Relaxed structures from a DFT study of BMe3 adsorbed on β-Si3N4(0001) with 6.0 NH2 and 6.0 NH per nm²

They can include metastable forms and reference structures, such as a clean host or a free molecule. Learned potentials proposed many of the starting structures, and made any amorphous part.

A slab (BC3H54N69Si45), relaxed in r2SCAN+rVV10 with the first 60 atoms held:
172
Lattice="13.1581 0 0 -6.5791 11.3953 0 0 0 30" pbc="T T F"
H 10.907 0.976 5
H 6.859 1.361 5
H 1.971 1.461 5
H 4.328 4.775 5
H 0.28 5.159 5
H 8.55 5.26 5
H -2.251 8.573 5
H 6.859 8.957 5
H 1.971 9.058 5
H 4.546 1.866 5.36
H -0.657 2.727 5.36
H 9.268 3.005 5.359
H -2.033 5.664 5.36
H 5.922 6.525 5.36
H 2.689 6.803 5.359
H 4.546 9.463 5.36
H -0.657 10.323 5.36
H -3.89 10.602 5.359
N 8.772 0 6.197
Si 10.487 0.212 6.197
Si 7.731 1.379 6.197
Si 1.52 2.207 6.197
N -0.203 2.392 6.197
N 4.609 2.426 6.197
N 8.752 2.779 6.197
N 2.193 3.798 6.197
Si 3.908 4.011 6.197
Si 1.152 5.177 6.197
Si 8.099 6.006 6.197
N -1.97 6.225 6.197
N 6.376 6.191 6.197
N 2.173 6.577 6.197
N -4.386 7.597 6.197
Si -2.672 7.809 6.197
Si 7.731 8.975 6.197
Si 1.52 9.804 6.197
N -0.203 9.989 6.197
N 4.609 10.023 6.197
N -4.406 10.375 6.197
N 4.386 0 7.649
N 10.985 1.02 7.649
N 1.97 1.372 7.649
N 6.782 1.406 7.649
Si 5.059 1.591 7.649
Si -1.152 2.42 7.649
Si 9.251 3.586 7.649
N -2.193 3.799 7.649
N 4.406 4.818 7.649
N 0.203 5.205 7.649
N 8.549 5.171 7.649
Si -1.52 5.389 7.649
Si 5.427 6.218 7.649
Si 2.672 7.384 7.649
N 4.386 7.597 7.649
N -2.173 8.617 7.649
N 1.97 8.969 7.649
N 6.782 9.003 7.649
Si 5.059 9.188 7.649
Si -1.152 10.017 7.649
Si -3.908 11.183 7.649
N 8.774 0 9.127
Si 10.494 0.201 9.102
Si 7.74 1.388 9.102
Si 1.507 2.209 9.099
N -0.219 2.387 9.101
N 4.611 2.414 9.1
N 8.761 2.792 9.096
N 2.191 3.798 9.126
Si 3.91 4.005 9.101
Si 1.159 5.19 9.103
Si 8.085 6.006 9.102
N -1.961 6.208 9.097
N 6.361 6.191 9.093
N 2.18 6.592 9.095
N -4.386 7.597 9.129
Si -2.665 7.794 9.101
Si 7.736 8.985 9.101
Si 1.508 9.805 9.102
N -0.218 9.989 9.094
N 4.617 10.012 9.094
N -4.401 10.389 9.091
N 4.394 4.817 10.548
Si -3.907 11.193 10.547
N 10.987 1.003 10.558
N 1.963 1.379 10.558
N 6.796 1.406 10.557
Si 5.077 1.585 10.553
Si -1.159 2.401 10.568
Si 9.251 3.602 10.556
N 0.22 5.214 10.558
N 8.538 5.175 10.554
Si -1.499 5.384 10.561
Si 5.414 6.212 10.553
Si 2.666 7.401 10.558
N 4.385 7.602 10.65
N -2.17 8.596 10.554
N 1.949 8.973 10.555
N 6.793 9.019 10.554
Si 5.073 9.189 10.559
Si -1.163 9.998 10.552
N -2.191 11.391 10.648
N -2.186 3.794 10.659
N 4.582 2.473 11.927
N 8.743 2.733 11.938
N 6.429 6.224 11.928
N -2.003 6.254 11.942
N 2.167 6.534 11.943
N -0.16 10.005 11.936
N 4.563 10.058 11.94
N -4.391 10.304 11.928
Si 10.466 0.231 12.022
Si 7.73 1.364 12.016
Si 1.545 2.243 12.002
N -0.149 2.397 11.961
Si 3.913 4.045 12.026
Si 1.143 5.17 12.028
Si 8.122 6.005 12.019
Si -2.677 7.82 12.021
Si 7.72 8.949 12.016
Si 1.535 9.798 12.022
N 2.206 3.809 12.167
N -4.382 7.596 12.176
N 2.18 11.388 12.17
H 9.503 2.674 12.618
H -0.493 3.072 12.644
H -2.404 5.624 12.635
H 2.917 6.496 12.633
H 6.089 6.898 12.615
H 4.163 9.423 12.63
H -3.614 10.206 12.585
H -0.554 10.606 12.654
H 4.853 2.006 12.784
H 1.664 0.337 13.244
H 3.047 1.125 13.313
N 10.856 1.157 13.416
N 2.043 1.273 13.428
N 4.367 4.937 13.417
N 0.154 5.067 13.431
N 8.687 5.185 13.427
N -2.251 8.734 13.423
N 6.725 8.893 13.423
N 2.093 8.982 13.433
N 6.752 1.365 13.461
H 5.338 5.188 13.525
H 11.819 1.37 13.621
H 8.411 4.227 13.576
H -0.506 5.803 13.624
H 1.79 8.035 13.603
H -1.274 8.882 13.624
H 6.067 9.647 13.563
H 6.488 2.274 13.82
H 7.161 0.832 14.217
H 10.372 0.888 14.261
H 3.952 4.625 14.285
H 0.609 4.732 14.269
H 8.661 5.722 14.281
H -2.772 8.522 14.262
H 7.222 8.689 14.279
H 2.119 9.528 14.282
H -0.182 2.491 15.011
B 1.892 1.503 15.092
H 2.354 3.745 15.125
H -0.243 0.73 15.225
H 3.808 2.733 15.212
H 3.598 0.003 15.397
H -4.571 10.632 15.37
C 0.328 1.635 15.47
C 2.755 2.803 15.518
C 2.547 0.14 15.69
H 0.228 1.767 16.553
H 2.761 2.896 16.609
H 2.528 0.143 16.785

A slab (BC3H54N69Si45), relaxed in r2SCAN+rVV10 with the first 60 atoms held:
172
Lattice="13.1581 0 0 -6.5791 11.3953 0 0 0 30" pbc="T T F"
H 10.907 0.976 5
H 6.859 1.361 5
H 1.971 1.461 5
H 4.328 4.775 5
H 0.28 5.159 5
H 8.55 5.26 5
H -2.251 8.573 5
H 6.859 8.957 5
H 1.971 9.058 5
H 4.546 1.866 5.36
H -0.657 2.727 5.36
H 9.268 3.005 5.359
H -2.033 5.664 5.36
H 5.922 6.525 5.36
H 2.689 6.803 5.359
H 4.546 9.463 5.36
H -0.657 10.323 5.36
H -3.89 10.602 5.359
N 8.772 0 6.197
Si 10.487 0.212 6.197
Si 7.731 1.379 6.197
Si 1.52 2.207 6.197
N -0.203 2.392 6.197
N 4.609 2.426 6.197
N 8.752 2.779 6.197
N 2.193 3.798 6.197
Si 3.908 4.011 6.197
Si 1.152 5.177 6.197
Si 8.099 6.006 6.197
N -1.97 6.225 6.197
N 6.376 6.191 6.197
N 2.173 6.577 6.197
N -4.386 7.597 6.197
Si -2.672 7.809 6.197
Si 7.731 8.975 6.197
Si 1.52 9.804 6.197
N -0.203 9.989 6.197
N 4.609 10.023 6.197
N -4.406 10.375 6.197
N 4.386 0 7.649
N 10.985 1.02 7.649
N 1.97 1.372 7.649
N 6.782 1.406 7.649
Si 5.059 1.591 7.649
Si -1.152 2.42 7.649
Si 9.251 3.586 7.649
N -2.193 3.799 7.649
N 4.406 4.818 7.649
N 0.203 5.205 7.649
N 8.549 5.171 7.649
Si -1.52 5.389 7.649
Si 5.427 6.218 7.649
Si 2.672 7.384 7.649
N 4.386 7.597 7.649
N -2.173 8.617 7.649
N 1.97 8.969 7.649
N 6.782 9.003 7.649
Si 5.059 9.188 7.649
Si -1.152 10.017 7.649
Si -3.908 11.183 7.649
N 8.775 0.001 9.129
Si 10.495 0.202 9.105
Si 7.74 1.389 9.103
Si 1.506 2.208 9.098
N -0.219 2.387 9.101
N 4.614 2.413 9.102
N 8.762 2.791 9.096
N 2.19 3.797 9.127
Si 3.91 4.003 9.103
Si 1.159 5.191 9.101
Si 8.084 6.004 9.103
N -1.963 6.209 9.094
N 6.359 6.187 9.095
N 2.18 6.591 9.093
N 8.771 7.595 9.129
Si -2.666 7.795 9.1
Si 7.736 8.983 9.1
Si 1.508 9.806 9.102
N -0.218 9.99 9.095
N 4.617 10.011 9.094
N -4.401 10.389 9.09
N 6.789 9.012 10.549
Si -3.909 11.191 10.546
N 10.993 1 10.564
N 1.96 1.378 10.557
N 6.8 1.408 10.56
Si 5.081 1.587 10.558
Si -1.158 2.402 10.569
Si 9.252 3.601 10.557
N 4.391 4.813 10.553
N 0.218 5.218 10.553
N 8.534 5.171 10.555
Si -1.501 5.385 10.557
Si 5.412 6.206 10.556
Si 2.667 7.401 10.555
N 4.385 7.598 10.647
N -2.171 8.6 10.552
N 1.951 8.974 10.555
Si 5.071 9.184 10.555
Si -1.162 10 10.555
N -2.185 3.794 10.657
N -2.192 11.394 10.656
N 4.581 2.477 11.931
N 8.752 2.729 11.939
N 6.419 6.207 11.937
N -2.022 6.255 11.929
N 2.17 6.532 11.937
N -0.156 10.009 11.937
N 4.563 10.049 11.937
N -4.396 10.293 11.918
Si 10.477 0.225 12.03
Si 7.735 1.363 12.021
Si 1.545 2.244 12
N -0.15 2.404 11.966
Si 3.902 4.044 12.031
Si 1.135 5.178 12.026
Si 8.115 5.998 12.022
Si -2.689 7.821 12.014
Si 7.711 8.942 12.013
Si 1.539 9.799 12.022
N 2.195 3.812 12.178
N 8.767 7.589 12.175
N 2.191 11.389 12.179
H 9.504 2.689 12.627
H -0.489 3.099 12.634
H -2.421 5.622 12.622
H 2.913 6.504 12.632
H 6.079 6.876 12.628
H 4.162 9.413 12.626
H -3.629 10.198 12.586
H -0.531 10.639 12.641
H 4.742 1.973 12.792
H 3.005 0.982 13.222
H 1.553 0.355 13.259
N 10.9 1.126 13.438
N 2.038 1.244 13.407
N 4.331 4.923 13.443
N 0.116 5.118 13.4
N 8.682 5.179 13.431
N -2.259 8.734 13.418
N 6.714 8.883 13.418
N 2.095 8.976 13.432
N 6.757 1.332 13.455
H -0.546 5.863 13.545
H 6.055 9.639 13.546
H 11.871 1.335 13.614
H 8.387 4.227 13.587
H 5.3 5.148 13.609
H 1.778 8.033 13.599
H -1.279 8.9 13.591
H 6.374 2.203 13.798
H 7.179 0.837 14.229
H 10.43 0.842 14.286
H 3.853 4.644 14.288
H 0.507 4.765 14.261
H 8.65 5.722 14.282
H -2.737 8.46 14.266
H 7.225 8.722 14.276
H 2.108 9.521 14.281
H 4.12 2.497 15.019
B 2.062 1.493 15.096
H 0.207 2.839 15.125
H 4.222 0.737 15.158
H 1.741 3.734 15.205
H -4.631 10.627 15.38
H -6.224 11.392 15.387
C 3.637 1.616 15.466
C 1.233 2.812 15.512
C 1.403 0.134 15.689
H 3.773 1.713 16.548
H 1.151 2.857 16.603
H 1.412 0.144 16.784

A slab (BC3H54N69Si45), relaxed in r2SCAN+rVV10 with the first 60 atoms held:
172
Lattice="13.1581 0 0 -6.5791 11.3953 0 0 0 30" pbc="T T F"
H 10.907 0.976 5
H 6.859 1.361 5
H 1.971 1.461 5
H 4.328 4.775 5
H 0.28 5.159 5
H 8.55 5.26 5
H -2.251 8.573 5
H 6.859 8.957 5
H 1.971 9.058 5
H 4.546 1.866 5.36
H -0.657 2.727 5.36
H 9.268 3.005 5.359
H -2.033 5.664 5.36
H 5.922 6.525 5.36
H 2.689 6.803 5.359
H 4.546 9.463 5.36
H -0.657 10.323 5.36
H -3.89 10.602 5.359
N 8.772 0 6.197
Si 10.487 0.212 6.197
Si 7.731 1.379 6.197
Si 1.52 2.207 6.197
N -0.203 2.392 6.197
N 4.609 2.426 6.197
N 8.752 2.779 6.197
N 2.193 3.798 6.197
Si 3.908 4.011 6.197
Si 1.152 5.177 6.197
Si 8.099 6.006 6.197
N -1.97 6.225 6.197
N 6.376 6.191 6.197
N 2.173 6.577 6.197
N -4.386 7.597 6.197
Si -2.672 7.809 6.197
Si 7.731 8.975 6.197
Si 1.52 9.804 6.197
N -0.203 9.989 6.197
N 4.609 10.023 6.197
N -4.406 10.375 6.197
N 4.386 0 7.649
N 10.985 1.02 7.649
N 1.97 1.372 7.649
N 6.782 1.406 7.649
Si 5.059 1.591 7.649
Si -1.152 2.42 7.649
Si 9.251 3.586 7.649
N -2.193 3.799 7.649
N 4.406 4.818 7.649
N 0.203 5.205 7.649
N 8.549 5.171 7.649
Si -1.52 5.389 7.649
Si 5.427 6.218 7.649
Si 2.672 7.384 7.649
N 4.386 7.597 7.649
N -2.173 8.617 7.649
N 1.97 8.969 7.649
N 6.782 9.003 7.649
Si 5.059 9.188 7.649
Si -1.152 10.017 7.649
Si -3.908 11.183 7.649
N 8.774 0 9.129
Si 10.495 0.2 9.103
Si 7.739 1.389 9.102
Si 1.504 2.204 9.105
N -0.22 2.391 9.096
N 4.613 2.411 9.098
N 8.757 2.793 9.093
N 2.191 3.793 9.136
Si 3.913 3.999 9.105
Si 1.159 5.189 9.103
Si 8.082 6.008 9.102
N -1.962 6.213 9.092
N 6.357 6.189 9.097
N 2.184 6.587 9.094
N -4.388 7.599 9.13
Si -2.666 7.797 9.1
Si 7.736 8.988 9.103
Si 1.509 9.804 9.102
N -0.216 9.987 9.092
N 4.619 10.01 9.096
N -4.398 10.39 9.092
Si -1.178 2.419 10.548
Si -3.899 11.19 10.548
N 10.993 1.004 10.558
N 1.937 1.364 10.575
N 6.797 1.417 10.556
Si 5.08 1.584 10.555
Si 9.238 3.608 10.553
N 10.956 3.806 10.635
N 4.404 4.797 10.562
N 0.217 5.22 10.555
N 8.526 5.179 10.556
Si -1.503 5.388 10.552
Si 5.413 6.204 10.562
Si 2.669 7.398 10.556
N -2.164 8.595 10.553
N 1.953 8.97 10.554
N 6.799 9.031 10.562
Si 5.076 9.187 10.561
Si -1.156 9.998 10.553
N -2.185 11.392 10.642
N 4.388 7.598 10.65
N 4.546 2.448 11.93
N -0.184 2.466 11.938
N 8.746 2.732 11.932
N -2.018 6.247 11.934
N 6.421 6.221 11.941
N 2.176 6.52 11.936
N -0.154 10.011 11.936
N 4.563 10.056 11.941
N -4.344 10.293 11.936
Si 10.473 0.233 12.023
Si 7.729 1.364 12.02
Si 1.504 2.239 12.009
Si 3.894 4.026 12.033
Si 1.136 5.17 12.029
Si 8.115 6.006 12.025
Si -2.679 7.815 12.016
Si 7.729 8.958 12.024
Si 1.541 9.801 12.02
N 2.187 3.794 12.193
N -4.383 7.595 12.18
N 2.193 11.391 12.173
H -3.534 10.127 12.541
H 9.492 2.699 12.626
H -0.5 3.198 12.578
H -2.424 5.614 12.621
H 2.924 6.485 12.628
H 6.078 6.887 12.632
H 4.148 9.424 12.624
H -0.499 10.684 12.619
H 4.405 1.848 12.735
H 2.134 0.327 13.173
N 10.884 1.148 13.425
N 6.752 1.29 13.435
N 4.329 4.925 13.433
N 0.125 5.097 13.415
N 8.68 5.179 13.43
N -2.245 8.732 13.414
N 6.729 8.914 13.426
N 2.104 8.975 13.425
N 1.702 1.207 13.48
H 6.047 9.652 13.531
H 0.74 0.889 13.612
H 11.817 1.5 13.558
H 8.358 4.234 13.584
H 5.304 5.137 13.583
H -0.533 5.843 13.577
H 1.791 8.028 13.582
H -1.27 8.938 13.569
H 6.158 2.062 13.694
H 7.205 0.909 14.253
H 10.459 0.858 14.294
H 3.874 4.63 14.286
H 0.547 4.759 14.268
H 8.642 5.722 14.281
H -2.713 8.472 14.271
H 7.234 8.777 14.292
H 2.087 9.515 14.278
H 4.287 0.656 14.606
H 4.247 2.428 14.706
B 2.197 1.464 15.068
C 3.812 1.507 15.115
H 1.944 3.723 15.159
H -4.51 10.608 15.429
H 0.424 2.861 15.461
C 1.512 2.823 15.614
H 0.537 0.032 15.756
C 1.63 0.14 15.825
H 4.147 1.458 16.157
H 1.671 2.916 16.694
H 1.87 0.169 16.893

A slab (BC3H54N69Si45), relaxed in r2SCAN+rVV10 with the first 60 atoms held:
172
Lattice="13.1581 0 0 -6.5791 11.3953 0 0 0 30" pbc="T T F"
H 10.907 0.976 5
H 6.859 1.361 5
H 1.971 1.461 5
H 4.328 4.775 5
H 0.28 5.159 5
H 8.55 5.26 5
H -2.251 8.573 5
H 6.859 8.957 5
H 1.971 9.058 5
H 4.546 1.866 5.36
H -0.657 2.727 5.36
H 9.268 3.005 5.359
H -2.033 5.664 5.36
H 5.922 6.525 5.36
H 2.689 6.803 5.359
H 4.546 9.463 5.36
H -0.657 10.323 5.36
H -3.89 10.602 5.359
N 8.772 0 6.197
Si 10.487 0.212 6.197
Si 7.731 1.379 6.197
Si 1.52 2.207 6.197
N -0.203 2.392 6.197
N 4.609 2.426 6.197
N 8.752 2.779 6.197
N 2.193 3.798 6.197
Si 3.908 4.011 6.197
Si 1.152 5.177 6.197
Si 8.099 6.006 6.197
N -1.97 6.225 6.197
N 6.376 6.191 6.197
N 2.173 6.577 6.197
N -4.386 7.597 6.197
Si -2.672 7.809 6.197
Si 7.731 8.975 6.197
Si 1.52 9.804 6.197
N -0.203 9.989 6.197
N 4.609 10.023 6.197
N -4.406 10.375 6.197
N 4.386 0 7.649
N 10.985 1.02 7.649
N 1.97 1.372 7.649
N 6.782 1.406 7.649
Si 5.059 1.591 7.649
Si -1.152 2.42 7.649
Si 9.251 3.586 7.649
N -2.193 3.799 7.649
N 4.406 4.818 7.649
N 0.203 5.205 7.649
N 8.549 5.171 7.649
Si -1.52 5.389 7.649
Si 5.427 6.218 7.649
Si 2.672 7.384 7.649
N 4.386 7.597 7.649
N -2.173 8.617 7.649
N 1.97 8.969 7.649
N 6.782 9.003 7.649
Si 5.059 9.188 7.649
Si -1.152 10.017 7.649
Si -3.908 11.183 7.649
N 8.772 0 9.131
Si 10.493 0.2 9.102
Si 7.738 1.39 9.101
Si 1.506 2.208 9.101
N -0.219 2.392 9.095
N 4.617 2.413 9.095
N 8.759 2.792 9.094
N 2.193 3.799 9.131
Si 3.914 3.999 9.103
Si 1.159 5.189 9.102
Si 8.084 6.006 9.102
N -1.962 6.212 9.095
N 6.359 6.19 9.095
N 2.181 6.591 9.095
N -4.386 7.597 9.131
Si -2.665 7.797 9.101
Si 7.737 8.987 9.103
Si 1.506 9.805 9.103
N -0.219 9.989 9.095
N 4.617 10.01 9.095
N -4.399 10.389 9.095
N 4.386 0 10.649
N 10.99 1.002 10.557
N 1.951 1.376 10.556
N 6.795 1.421 10.556
Si 5.075 1.587 10.556
Si -1.165 2.408 10.555
Si 9.246 3.603 10.555
N -2.193 3.799 10.646
N 4.411 4.8 10.558
N 0.216 5.219 10.557
N 8.53 5.175 10.557
Si -1.504 5.385 10.555
Si 5.415 6.207 10.557
Si 2.667 7.401 10.558
N 4.386 7.597 10.649
N -2.167 8.599 10.556
N 1.951 8.973 10.558
N 6.795 9.017 10.558
Si 5.075 9.184 10.557
Si -1.163 10.005 10.556
Si -3.912 11.199 10.556
N -0.16 2.423 11.937
N 4.558 2.45 11.938
N 8.757 2.726 11.937
N -2.019 6.248 11.937
N 6.421 6.218 11.939
N 2.174 6.524 11.94
N -0.158 10.021 11.938
N 4.562 10.049 11.939
N -4.402 10.32 11.938
Si 10.477 0.227 12.02
Si 7.727 1.365 12.017
Si 1.534 2.212 12.016
Si 3.896 4.025 12.021
Si 1.144 5.163 12.02
Si 8.115 6.007 12.02
Si -2.682 7.82 12.017
Si 7.724 8.959 12.021
Si 1.537 9.807 12.022
N 8.772 0.001 12.183
N 2.192 3.799 12.183
N -4.386 7.596 12.183
H 4.136 1.815 12.615
H 9.514 2.68 12.619
H -0.499 3.1 12.619
H -2.436 5.615 12.619
H 2.929 6.482 12.624
H 6.08 6.893 12.624
H 4.148 9.417 12.624
H -3.642 10.273 12.616
H -0.497 10.704 12.615
N 10.916 1.129 13.428
N 6.725 1.304 13.425
N 2.087 1.375 13.425
N 4.338 4.922 13.431
N 0.143 5.092 13.428
N 8.677 5.175 13.428
N -2.235 8.719 13.426
N 6.726 8.893 13.431
N 2.092 8.977 13.432
H 1.764 0.425 13.547
H 6.063 2.058 13.547
H -1.252 8.915 13.549
H 11.896 1.334 13.562
H 8.365 4.224 13.562
H 5.318 5.125 13.565
H -0.525 5.838 13.561
H 1.778 8.026 13.565
H 6.06 9.64 13.565
H 10.486 0.803 14.283
H 7.23 1.124 14.282
H 1.99 1.903 14.281
H 3.911 4.592 14.286
H 0.64 4.884 14.283
H 8.61 5.71 14.283
H -2.646 8.373 14.282
H 7.224 8.687 14.286
H 2.019 9.511 14.287
H 4.238 1.902 15.128
H -3.764 10.348 15.138
H -0.513 10.592 15.132
C 4.55 1.582 16.133
C -0.947 10.486 16.137
C -3.645 10.793 16.136
B 4.372 0.024 16.171
H 2.109 0.097 16.286
H 5.566 1.948 16.294
H -1.138 9.424 16.302
H 3.872 2.095 16.823
H -3.751 9.961 16.838
H -0.164 10.819 16.826

A slab (H45N69Si45), relaxed in r2SCAN+rVV10 with the first 60 atoms held:
159
Lattice="13.1581 0 0 -6.5791 11.3953 0 0 0 26" pbc="T T F"
H 10.907 0.976 5
H 6.859 1.361 5
H 1.971 1.461 5
H 4.328 4.775 5
H 0.28 5.159 5
H 8.55 5.26 5
H -2.251 8.573 5
H 6.859 8.957 5
H 1.971 9.058 5
H 4.546 1.866 5.36
H -0.657 2.727 5.36
H 9.268 3.005 5.359
H -2.033 5.664 5.36
H 5.922 6.525 5.36
H 2.689 6.803 5.359
H 4.546 9.463 5.36
H -0.657 10.323 5.36
H -3.89 10.602 5.359
N 8.772 0 6.197
Si 10.487 0.212 6.197
Si 7.731 1.379 6.197
Si 1.52 2.207 6.197
N -0.203 2.392 6.197
N 4.609 2.426 6.197
N 8.752 2.779 6.197
N 2.193 3.798 6.197
Si 3.908 4.011 6.197
Si 1.152 5.177 6.197
Si 8.099 6.006 6.197
N -1.97 6.225 6.197
N 6.376 6.191 6.197
N 2.173 6.577 6.197
N -4.386 7.597 6.197
Si -2.672 7.809 6.197
Si 7.731 8.975 6.197
Si 1.52 9.804 6.197
N -0.203 9.989 6.197
N 4.609 10.023 6.197
N -4.406 10.375 6.197
N 4.386 0 7.649
N 10.985 1.02 7.649
N 1.97 1.372 7.649
N 6.782 1.406 7.649
Si 5.059 1.591 7.649
Si -1.152 2.42 7.649
Si 9.251 3.586 7.649
N -2.193 3.799 7.649
N 4.406 4.818 7.649
N 0.203 5.205 7.649
N 8.549 5.171 7.649
Si -1.52 5.389 7.649
Si 5.427 6.218 7.649
Si 2.672 7.384 7.649
N 4.386 7.597 7.649
N -2.173 8.617 7.649
N 1.97 8.969 7.649
N 6.782 9.003 7.649
Si 5.059 9.188 7.649
Si -1.152 10.017 7.649
Si -3.908 11.183 7.649
N 8.772 0 9.131
Si 10.493 0.2 9.102
Si 7.738 1.39 9.102
Si 1.506 2.207 9.103
N -0.219 2.392 9.095
N 4.618 2.413 9.095
N 8.759 2.792 9.095
N 2.193 3.798 9.132
Si 3.914 3.999 9.102
Si 1.159 5.189 9.102
Si 8.085 6.007 9.102
N -1.962 6.212 9.095
N 6.36 6.19 9.095
N 2.18 6.591 9.095
N -4.387 7.597 9.131
Si -2.665 7.797 9.102
Si 7.738 8.988 9.102
Si 1.506 9.805 9.102
N -0.219 9.989 9.095
N 4.617 10.01 9.095
N -4.399 10.389 9.095
N 4.386 0 10.649
N 10.99 1.003 10.557
N 1.951 1.376 10.557
N 6.795 1.419 10.556
Si 5.075 1.586 10.556
Si -1.164 2.408 10.556
Si 9.246 3.602 10.556
N -2.193 3.799 10.649
N 4.41 4.801 10.557
N 0.216 5.218 10.556
N 8.531 5.175 10.556
Si -1.504 5.385 10.556
Si 5.415 6.206 10.557
Si 2.667 7.4 10.557
N 4.386 7.597 10.65
N -2.168 8.599 10.556
N 1.952 8.973 10.557
N 6.795 9.017 10.557
Si 5.075 9.184 10.557
Si -1.164 10.005 10.556
Si -3.913 11.199 10.557
N -0.158 2.42 11.938
N 4.562 2.452 11.938
N 8.753 2.725 11.938
N -2.018 6.25 11.938
N 6.421 6.217 11.939
N 2.175 6.523 11.938
N -0.158 10.017 11.938
N 4.561 10.049 11.939
N -4.403 10.321 11.939
Si 10.475 0.227 12.02
Si 7.722 1.363 12.02
Si 1.536 2.21 12.021
Si 3.897 4.024 12.02
Si 1.144 5.162 12.019
Si 8.116 6.007 12.019
Si -2.682 7.823 12.019
Si 7.723 8.959 12.02
Si 1.536 9.806 12.019
N 8.771 0 12.184
N 2.192 3.799 12.185
N -4.386 7.597 12.184
H 4.151 1.82 12.623
H 9.509 2.68 12.62
H -0.499 3.096 12.62
H -2.435 5.617 12.62
H 2.932 6.477 12.62
H 6.081 6.893 12.622
H 4.143 9.416 12.62
H -3.645 10.273 12.62
H -0.499 10.695 12.62
N 10.915 1.13 13.428
N 6.724 1.294 13.43
N 2.094 1.375 13.429
N 4.338 4.926 13.428
N 0.143 5.096 13.427
N 8.677 5.176 13.427
N -2.24 8.723 13.428
N 6.723 8.889 13.428
N 2.095 8.972 13.427
H 1.787 0.421 13.552
H 11.895 1.335 13.56
H 6.06 2.043 13.57
H 8.364 4.225 13.561
H 5.318 5.128 13.562
H -0.524 5.843 13.556
H 1.785 8.019 13.554
H -1.26 8.928 13.559
H 6.053 9.633 13.559
H 10.483 0.807 14.282
H 7.223 1.079 14.282
H 2.02 1.902 14.288
H 3.904 4.605 14.282
H 0.64 4.89 14.282
H 8.612 5.711 14.282
H -2.668 8.394 14.282
H 7.219 8.682 14.283
H 2.026 9.503 14.283
